Relaxed structures: P63mc CdSe(10-10) on Fm-3m Rb2TeCl6(111)

3 cells of CdSe(10-10) on 2 of Rb2TeCl6(111), with [0001] along [10-1]; the film is strained by +1.8% and −4.3% in the plane and +1.6% along its normal. The learned potential PET-MAD placed the film on the substrate, for up to three pairs of terminations. DFT then relaxed up to 6 Å on each side of the interface, with the rest of the substrate held and the rest of the film rigid, and the same atoms of each slab alone.

The interface (36 Cd, 48 Cl, 16 Rb, 36 Se and 8 Te atoms), relaxed in r2SCAN+rVV10:
144
Lattice="7.1728 0 0 0 12.4236 0 0 0 57.6" pbc="T T F"
Cl 1.83 1.064 6.769
Cl 5.35 1.055 6.774
Cl 3.591 4.108 6.759
Cl 1.764 7.267 6.774
Cl 5.416 7.276 6.769
Cl 0.005 10.32 6.759
Rb 0.005 4.142 7.039
Rb 3.591 10.354 7.039
Te 0.007 0.001 8.178
Te 3.593 6.212 8.178
Cl 0.004 2.054 9.71
Cl 1.812 5.183 9.708
Cl 5.372 5.184 9.71
Cl 3.59 8.266 9.71
Cl 1.786 11.396 9.71
Cl 5.398 11.395 9.708
Rb 3.587 2.071 9.753
Rb 0.001 8.282 9.753
Rb 0 0 12.653
Cl 1.79 3.108 12.65
Cl 5.383 3.108 12.65
Cl 0 6.208 12.65
Rb 3.586 6.212 12.653
Cl 1.796 9.319 12.65
Cl 5.376 9.319 12.65
Cl 3.586 12.42 12.65
Te 3.586 2.071 14.117
Te 0 8.282 14.117
Cl 1.79 1.033 15.584
Cl 5.383 1.033 15.584
Rb 0 4.141 15.581
Cl 3.586 4.145 15.584
Cl 1.796 7.245 15.584
Cl 5.376 7.245 15.584
Cl 0 10.357 15.584
Rb 3.586 10.353 15.581
Cl 0 2.067 18.507
Rb 3.586 2.071 18.51
Cl 1.796 5.178 18.507
Cl 5.376 5.178 18.507
Rb 0 8.282 18.51
Cl 3.586 8.279 18.507
Cl 1.79 11.39 18.507
Cl 5.383 11.39 18.507
Te 0 4.141 19.974
Te 3.586 10.353 19.974
Rb 0 0 21.438
Cl 3.586 0.004 21.44
Cl 1.796 3.104 21.44
Cl 5.376 3.104 21.44
Cl 0 6.215 21.44
Rb 3.586 6.212 21.438
Cl 1.79 9.316 21.44
Cl 5.383 9.316 21.44
Cl 5.702 1.156 24.266
Cl 5.017 7.446 24.318
Cl 0.219 10.519 24.345
Rb 3.557 10.451 24.253
Rb 0.069 4.168 24.379
Cl 3.672 4.212 24.524
Cl 1.57 7.102 24.5
Cl 2.049 1.128 24.691
Te 0.052 0.15 25.946
Te 3.546 6.308 25.987
Cl 5.168 11.464 26.907
Rb 7.077 8.584 26.984
Cl 5.67 5.614 27.064
Cl 3.368 8.491 27.245
Cl 7.044 2.263 27.261
Rb 3.716 2.122 27.659
Cl 2.026 5.052 27.835
Cl 1.658 11.649 27.903
Se 5.699 4.16 30.118
Se 5.82 8.367 30.124
Se 5.638 0.127 30.15
Cd 0.977 0.043 30.543
Cd 1.034 4.291 30.539
Cd 1.017 8.367 31.016
Se 2.296 2.154 31.441
Cd 5.042 6.268 31.482
Cd 5.017 10.439 31.516
Se 2.321 10.497 31.645
Cd 5.04 2.157 31.654
Se 2.346 6.254 31.658
Cd 1.475 2.155 33.997
Se 5.908 6.293 34.008
Se 5.912 10.428 34.022
Se 5.981 2.151 34.091
Cd 1.372 6.286 34.13
Cd 1.378 10.446 34.125
Se 2.353 0.084 35.403
Cd 5.003 0.079 35.365
Se 2.353 4.225 35.403
Cd 5.003 4.22 35.365
Se 2.353 8.366 35.403
Cd 5.003 8.361 35.365
Se 5.939 0.079 37.839
Se 5.939 4.221 37.839
Se 5.939 8.362 37.839
Cd 1.417 0.084 37.878
Cd 1.417 4.225 37.878
Cd 1.417 8.366 37.878
Cd 5.003 2.149 39.172
Se 2.353 2.154 39.21
Se 2.353 6.296 39.21
Cd 5.003 6.29 39.172
Se 2.353 10.437 39.21
Cd 5.003 10.431 39.172
Se 5.939 2.15 41.646
Se 5.939 6.291 41.646
Se 5.939 10.433 41.646
Cd 1.417 2.154 41.685
Cd 1.417 6.296 41.685
Cd 1.417 10.437 41.685
Se 2.353 0.084 43.016
Cd 5.003 0.079 42.978
Se 2.353 4.225 43.016
Cd 5.003 4.22 42.978
Se 2.353 8.366 43.016
Cd 5.003 8.361 42.978
Cd 1.417 0.084 45.491
Se 5.939 0.079 45.452
Cd 1.417 4.225 45.491
Se 5.939 4.221 45.452
Cd 1.417 8.366 45.491
Se 5.939 8.362 45.452
Cd 4.956 2.148 46.728
Cd 4.956 6.29 46.728
Cd 4.956 10.431 46.728
Se 2.307 2.155 46.856
Se 2.307 6.296 46.856
Se 2.307 10.437 46.856
Se 5.862 2.149 49.223
Se 5.862 6.29 49.223
Se 5.862 10.431 49.223
Cd 1.407 2.151 49.386
Cd 1.407 6.292 49.386
Cd 1.407 10.433 49.386
Cd 4.456 0.077 49.923
Cd 4.456 4.219 49.923
Cd 4.456 8.36 49.923
Se 2.106 0.08 50.816
Se 2.106 4.222 50.816
Se 2.106 8.363 50.816

The strained slab of P63mc CdSe(10-10) alone (36 Cd and 36 Se atoms), relaxed in r2SCAN+rVV10:
72
Lattice="7.1728 0 0 0 12.4236 0 0 0 34.56" pbc="T T F"
Se 5.689 0.082 6.892
Se 5.689 4.223 6.896
Se 5.689 8.365 6.894
Cd 0.868 0.08 7.786
Cd 0.866 4.222 7.788
Cd 0.868 8.364 7.787
Cd 4.99 2.152 8.323
Cd 4.99 6.294 8.322
Cd 4.99 10.436 8.322
Se 2.272 2.151 8.487
Se 2.272 6.295 8.488
Se 2.272 10.435 8.488
Se 5.892 2.151 10.853
Se 5.891 6.293 10.853
Se 5.891 10.433 10.853
Cd 1.365 2.153 10.981
Cd 1.365 6.295 10.981
Cd 1.365 10.436 10.981
Cd 5 0.079 12.217
Cd 5 4.22 12.217
Cd 5 8.362 12.217
Se 2.349 0.085 12.255
Se 2.349 4.226 12.255
Se 2.349 8.367 12.255
Cd 1.414 0.085 14.73
Se 5.936 0.08 14.691
Cd 1.414 4.226 14.73
Se 5.936 4.221 14.691
Cd 1.414 8.367 14.73
Se 5.936 8.363 14.691
Cd 5 2.15 16.024
Cd 5 6.291 16.024
Cd 5 10.432 16.024
Se 2.349 2.155 16.062
Se 2.349 6.296 16.062
Se 2.349 10.438 16.062
Cd 1.414 2.155 18.537
Se 5.936 2.151 18.498
Cd 1.414 6.296 18.537
Se 5.936 6.292 18.498
Cd 1.414 10.438 18.537
Se 5.936 10.433 18.498
Cd 5 0.079 19.831
Cd 5 4.22 19.831
Cd 5 8.362 19.831
Se 2.349 0.085 19.869
Se 2.349 4.226 19.869
Se 2.349 8.367 19.869
Cd 1.414 0.085 22.343
Se 5.936 0.08 22.304
Cd 1.414 4.226 22.343
Se 5.936 4.221 22.304
Cd 1.414 8.367 22.343
Se 5.936 8.363 22.304
Cd 4.953 2.149 23.58
Cd 4.953 6.29 23.58
Cd 4.953 10.432 23.58
Se 2.304 2.155 23.708
Se 2.304 6.297 23.708
Se 2.304 10.438 23.708
Se 5.858 2.15 26.075
Se 5.858 6.291 26.075
Se 5.858 10.432 26.075
Cd 1.404 2.152 26.238
Cd 1.404 6.293 26.238
Cd 1.404 10.434 26.238
Cd 4.453 0.078 26.775
Cd 4.453 4.22 26.775
Cd 4.453 8.361 26.775
Se 2.103 0.081 27.668
Se 2.103 4.222 27.668
Se 2.103 8.364 27.668
